Relaxed structures: P63/mmc C(0001) on P63/mmc Mg(0001)

21 cells of C(0001) on 13 of Mg(0001), with [21-30] along [7-5-20]; the film is strained by +0.7% and +0.7% in the plane and +0.3% along its normal. The learned potential PET-MAD placed the film on the substrate, for up to three pairs of terminations. DFT then relaxed up to 6 Å on each side of the interface, with the rest of the substrate held and the rest of the film rigid, and the same atoms of each slab alone.

The interface (C168Mg65), relaxed in r2SCAN+rVV10:
233
Lattice="-3.1418 10.8834 0 -7.8544 -8.1625 0 0 0 38.4" pbc="T T F"
Mg -7.854 -4.534 7.238
Mg -4.713 -4.534 7.238
Mg -9.425 -1.814 7.238
Mg -6.283 -1.814 7.238
Mg -3.142 -1.814 7.238
Mg -7.854 0.907 7.238
Mg -4.713 0.907 7.238
Mg -1.571 0.907 7.238
Mg -9.425 3.628 7.238
Mg -6.283 3.628 7.238
Mg -3.142 3.628 7.238
Mg -4.713 6.349 7.238
Mg -3.142 9.07 7.238
Mg -7.853 -6.35 9.854
Mg -6.282 -3.629 9.854
Mg -7.853 -0.908 9.854
Mg -4.711 -0.908 9.854
Mg -1.57 -0.908 9.854
Mg -9.424 1.813 9.854
Mg -6.282 1.813 9.854
Mg -3.14 1.813 9.854
Mg -7.853 4.534 9.854
Mg -4.711 4.534 9.854
Mg -1.57 4.534 9.854
Mg -6.282 7.254 9.854
Mg -3.14 7.254 9.854
Mg -7.854 -4.535 12.451
Mg -4.713 -4.535 12.451
Mg -9.425 -1.814 12.451
Mg -6.284 -1.814 12.451
Mg -3.142 -1.814 12.451
Mg -7.854 0.907 12.451
Mg -4.713 0.907 12.451
Mg -1.571 0.907 12.451
Mg -9.425 3.628 12.451
Mg -6.284 3.628 12.451
Mg -3.142 3.628 12.451
Mg -4.713 6.349 12.451
Mg -3.142 9.069 12.451
Mg -7.861 -6.346 15.056
Mg -6.29 -3.625 15.055
Mg -7.862 -0.904 15.056
Mg -4.72 -0.904 15.056
Mg -1.578 -0.904 15.056
Mg -9.433 1.816 15.056
Mg -6.291 1.817 15.057
Mg -3.148 1.817 15.057
Mg -7.861 4.537 15.056
Mg -4.72 4.537 15.057
Mg -1.578 4.537 15.056
Mg -6.29 7.259 15.056
Mg -3.149 7.258 15.056
Mg -7.845 -4.531 17.692
Mg -4.702 -4.53 17.692
Mg -9.416 -1.809 17.695
Mg -6.274 -1.809 17.692
Mg -3.132 -1.809 17.694
Mg -7.845 0.912 17.695
Mg -4.703 0.912 17.696
Mg -1.561 0.912 17.696
Mg -9.415 3.632 17.695
Mg -6.274 3.632 17.698
Mg -3.132 3.633 17.698
Mg -4.703 6.353 17.698
Mg -3.133 9.074 17.696
C -7.709 -6.914 21.495
C -7.635 -5.488 21.497
C -6.361 -4.844 21.505
C -8.832 -4.712 21.496
C -3.818 -3.545 21.503
C -6.288 -3.418 21.508
C -8.757 -3.287 21.501
C -5.016 -2.771 21.507
C -7.484 -2.641 21.508
C -2.474 -1.472 21.494
C -4.942 -1.346 21.506
C -7.41 -1.215 21.505
C -9.88 -1.085 21.495
C -1.201 -0.827 21.494
C -3.671 -0.697 21.498
C -6.138 -0.568 21.502
C -8.607 -0.439 21.499
C -1.126 0.599 21.492
C -3.594 0.728 21.494
C -6.065 0.858 21.499
C -8.534 0.987 21.492
C -2.323 1.377 21.492
C -4.792 1.504 21.493
C -7.262 1.636 21.496
C -9.729 1.764 21.493
C -2.249 2.803 21.493
C -4.719 2.93 21.489
C -7.186 3.062 21.492
C -9.655 3.19 21.492
C -3.447 3.578 21.489
C -5.914 3.709 21.489
C -8.383 3.838 21.496
C -3.371 5.003 21.491
C -5.84 5.135 21.492
C -8.306 5.263 21.5
C -2.1 5.651 21.497
C -4.567 5.78 21.49
C -7.036 5.913 21.498
C -4.494 7.206 21.493
C -3.222 7.853 21.492
C -5.689 7.986 21.498
C -3.147 9.279 21.491
C -7.647 -6.943 24.848
C -6.374 -6.297 24.85
C -8.767 -4.741 24.849
C -5.027 -4.222 24.849
C -4.952 -2.797 24.849
C -7.421 -2.668 24.85
C -6.149 -2.021 24.849
C -8.618 -1.891 24.85
C -1.135 -0.852 24.849
C -3.607 -0.725 24.85
C -6.074 -0.596 24.849
C -8.543 -0.465 24.85
C -2.335 -0.079 24.848
C -4.803 0.053 24.849
C -7.271 0.181 24.849
C -9.74 0.311 24.849
C -2.261 1.346 24.848
C -4.728 1.478 24.847
C -7.198 1.606 24.849
C -9.664 1.737 24.848
C -0.99 1.996 24.847
C -3.456 2.126 24.848
C -5.926 2.254 24.848
C -8.393 2.387 24.848
C -10.859 2.515 24.849
C -3.384 3.552 24.848
C -5.85 3.68 24.848
C -8.318 3.812 24.848
C -2.111 4.197 24.848
C -4.58 4.33 24.849
C -7.045 4.458 24.847
C -2.035 5.622 24.848
C -4.503 5.755 24.848
C -6.973 5.884 24.849
C -3.23 6.401 24.847
C -5.7 6.53 24.849
C -3.158 7.826 24.848
C -5.624 7.956 24.848
C -4.353 8.606 24.848
C -6.298 -4.871 24.851
C -7.495 -4.094 24.851
C -3.679 -2.151 24.85
C -7.651 -6.907 28.207
C -7.576 -5.482 28.206
C -6.304 -4.834 28.207
C -8.773 -4.704 28.207
C -3.761 -3.538 28.206
C -6.229 -3.409 28.206
C -8.698 -3.279 28.206
C -4.958 -2.761 28.207
C -7.426 -2.631 28.207
C -2.414 -1.465 28.206
C -4.883 -1.336 28.206
C -7.351 -1.206 28.206
C -9.82 -1.077 28.206
C -1.143 -0.817 28.207
C -3.611 -0.688 28.207
C -6.08 -0.558 28.207
C -8.548 -0.429 28.207
C -1.068 0.608 28.206
C -3.536 0.737 28.206
C -6.005 0.867 28.206
C -8.473 0.996 28.206
C -2.265 1.385 28.207
C -4.733 1.515 28.207
C -7.202 1.644 28.207
C -9.671 1.774 28.207
C -2.19 2.81 28.206
C -4.658 2.94 28.206
C -7.127 3.069 28.206
C -9.595 3.199 28.206
C -3.387 3.588 28.207
C -5.856 3.717 28.207
C -8.324 3.847 28.207
C -3.312 5.013 28.206
C -5.78 5.142 28.206
C -8.249 5.272 28.206
C -2.041 5.661 28.207
C -4.509 5.79 28.207
C -6.978 5.92 28.207
C -4.434 7.215 28.206
C -3.163 7.863 28.207
C -5.631 7.993 28.207
C -3.087 9.288 28.206
C -7.654 -6.918 31.71
C -6.382 -6.27 31.71
C -6.307 -4.845 31.71
C -8.776 -4.715 31.71
C -5.036 -4.197 31.71
C -7.504 -4.067 31.71
C -4.961 -2.772 31.71
C -7.429 -2.642 31.71
C -3.689 -2.124 31.71
C -6.158 -1.994 31.71
C -8.626 -1.865 31.71
C -1.146 -0.828 31.71
C -3.614 -0.698 31.71
C -6.083 -0.569 31.71
C -8.551 -0.439 31.71
C -2.343 -0.051 31.71
C -4.811 0.079 31.71
C -7.28 0.208 31.71
C -9.748 0.338 31.71
C -2.268 1.374 31.71
C -4.736 1.504 31.71
C -7.205 1.634 31.71
C -9.673 1.763 31.71
C -0.996 2.022 31.71
C -3.465 2.152 31.71
C -5.933 2.282 31.71
C -8.402 2.411 31.71
C -10.87 2.541 31.71
C -3.39 3.577 31.71
C -5.858 3.707 31.71
C -8.327 3.836 31.71
C -2.118 4.225 31.71
C -4.587 4.355 31.71
C -7.055 4.484 31.71
C -2.043 5.65 31.71
C -4.512 5.78 31.71
C -6.98 5.909 31.71
C -3.24 6.428 31.71
C -5.709 6.557 31.71
C -3.165 7.853 31.71
C -5.634 7.982 31.71
C -4.362 8.63 31.71

The strained slab of P63/mmc C(0001) alone (C168), relaxed in r2SCAN+rVV10:
168
Lattice="-3.1418 10.8834 0 -7.8544 -8.1625 0 0 0 24" pbc="T T F"
C -7.698 -6.878 6.757
C -7.622 -5.453 6.758
C -6.351 -4.804 6.757
C -8.819 -4.675 6.757
C -3.808 -3.509 6.758
C -6.276 -3.379 6.758
C -8.744 -3.25 6.758
C -5.005 -2.731 6.757
C -7.473 -2.602 6.757
C -2.461 -1.436 6.758
C -4.93 -1.306 6.758
C -7.398 -1.176 6.758
C -9.867 -1.047 6.758
C -1.19 -0.788 6.757
C -3.658 -0.658 6.757
C -6.127 -0.529 6.757
C -8.595 -0.399 6.757
C -1.115 0.637 6.758
C -3.583 0.767 6.758
C -6.052 0.897 6.758
C -8.52 1.026 6.758
C -2.312 1.415 6.757
C -4.78 1.544 6.757
C -7.249 1.674 6.757
C -9.717 1.803 6.757
C -2.236 2.84 6.758
C -4.705 2.969 6.758
C -7.174 3.099 6.758
C -9.642 3.229 6.758
C -3.433 3.617 6.757
C -5.902 3.747 6.757
C -8.371 3.877 6.757
C -3.359 5.043 6.758
C -5.827 5.172 6.758
C -8.296 5.302 6.758
C -2.087 5.69 6.757
C -4.555 5.82 6.757
C -7.024 5.949 6.757
C -4.481 7.245 6.758
C -3.209 7.893 6.757
C -5.678 8.022 6.757
C -3.134 9.318 6.758
C -7.684 -6.876 10.258
C -6.413 -6.228 10.258
C -6.337 -4.802 10.258
C -8.806 -4.672 10.258
C -5.066 -4.154 10.258
C -7.534 -4.025 10.258
C -4.991 -2.729 10.258
C -7.46 -2.6 10.258
C -3.72 -2.082 10.258
C -6.189 -1.952 10.258
C -8.657 -1.822 10.258
C -1.176 -0.785 10.258
C -3.645 -0.656 10.258
C -6.113 -0.527 10.258
C -8.582 -0.397 10.258
C -2.373 -0.008 10.258
C -4.841 0.121 10.258
C -7.31 0.25 10.258
C -9.779 0.38 10.258
C -2.298 1.417 10.258
C -4.767 1.547 10.258
C -7.235 1.675 10.258
C -9.703 1.806 10.258
C -1.026 2.065 10.258
C -3.495 2.194 10.258
C -5.964 2.324 10.258
C -8.432 2.453 10.258
C -10.9 2.582 10.258
C -3.421 3.619 10.258
C -5.888 3.749 10.258
C -8.358 3.879 10.258
C -2.149 4.267 10.258
C -4.617 4.397 10.258
C -7.086 4.526 10.258
C -2.074 5.693 10.258
C -4.543 5.822 10.258
C -7.011 5.951 10.258
C -3.271 6.47 10.258
C -5.74 6.599 10.258
C -3.196 7.895 10.258
C -5.664 8.025 10.258
C -4.393 8.673 10.258
C -7.672 -6.876 13.739
C -7.597 -5.45 13.739
C -6.326 -4.802 13.739
C -8.794 -4.673 13.739
C -3.782 -3.507 13.739
C -6.251 -3.377 13.739
C -8.719 -3.248 13.739
C -4.979 -2.729 13.739
C -7.448 -2.6 13.739
C -2.436 -1.434 13.739
C -4.904 -1.304 13.739
C -7.373 -1.175 13.739
C -9.841 -1.045 13.739
C -1.164 -0.786 13.739
C -3.633 -0.656 13.739
C -6.101 -0.527 13.739
C -8.57 -0.397 13.739
C -1.089 0.639 13.739
C -3.558 0.769 13.739
C -6.026 0.898 13.739
C -8.495 1.028 13.739
C -2.286 1.417 13.739
C -4.755 1.546 13.739
C -7.224 1.676 13.739
C -9.692 1.805 13.739
C -2.211 2.842 13.739
C -4.68 2.971 13.739
C -7.148 3.101 13.739
C -9.617 3.23 13.739
C -3.409 3.619 13.739
C -5.877 3.749 13.739
C -8.345 3.878 13.739
C -3.333 5.044 13.739
C -5.802 5.174 13.739
C -8.27 5.303 13.739
C -2.062 5.692 13.739
C -4.53 5.822 13.739
C -6.999 5.951 13.739
C -4.455 7.247 13.739
C -3.184 7.895 13.739
C -5.653 8.024 13.739
C -3.109 9.32 13.739
C -7.675 -6.886 17.243
C -6.404 -6.238 17.243
C -6.329 -4.813 17.243
C -8.797 -4.684 17.243
C -5.057 -4.165 17.243
C -7.526 -4.036 17.243
C -4.982 -2.74 17.243
C -7.451 -2.611 17.243
C -3.711 -2.092 17.243
C -6.179 -1.963 17.243
C -8.648 -1.833 17.243
C -1.167 -0.797 17.243
C -3.636 -0.667 17.243
C -6.104 -0.538 17.243
C -8.573 -0.408 17.243
C -2.364 -0.019 17.243
C -4.833 0.11 17.243
C -7.301 0.24 17.243
C -9.77 0.37 17.243
C -2.289 1.406 17.243
C -4.758 1.535 17.243
C -7.226 1.665 17.243
C -9.695 1.795 17.243
C -1.018 2.054 17.243
C -3.486 2.183 17.243
C -5.955 2.313 17.243
C -8.423 2.443 17.243
C -10.892 2.572 17.243
C -3.411 3.609 17.243
C -5.88 3.738 17.243
C -8.348 3.868 17.243
C -2.14 4.256 17.243
C -4.608 4.386 17.243
C -7.077 4.516 17.243
C -2.065 5.682 17.243
C -4.533 5.811 17.243
C -7.002 5.941 17.243
C -3.262 6.459 17.243
C -5.73 6.589 17.243
C -3.187 7.884 17.243
C -5.655 8.014 17.243
C -4.384 8.662 17.243
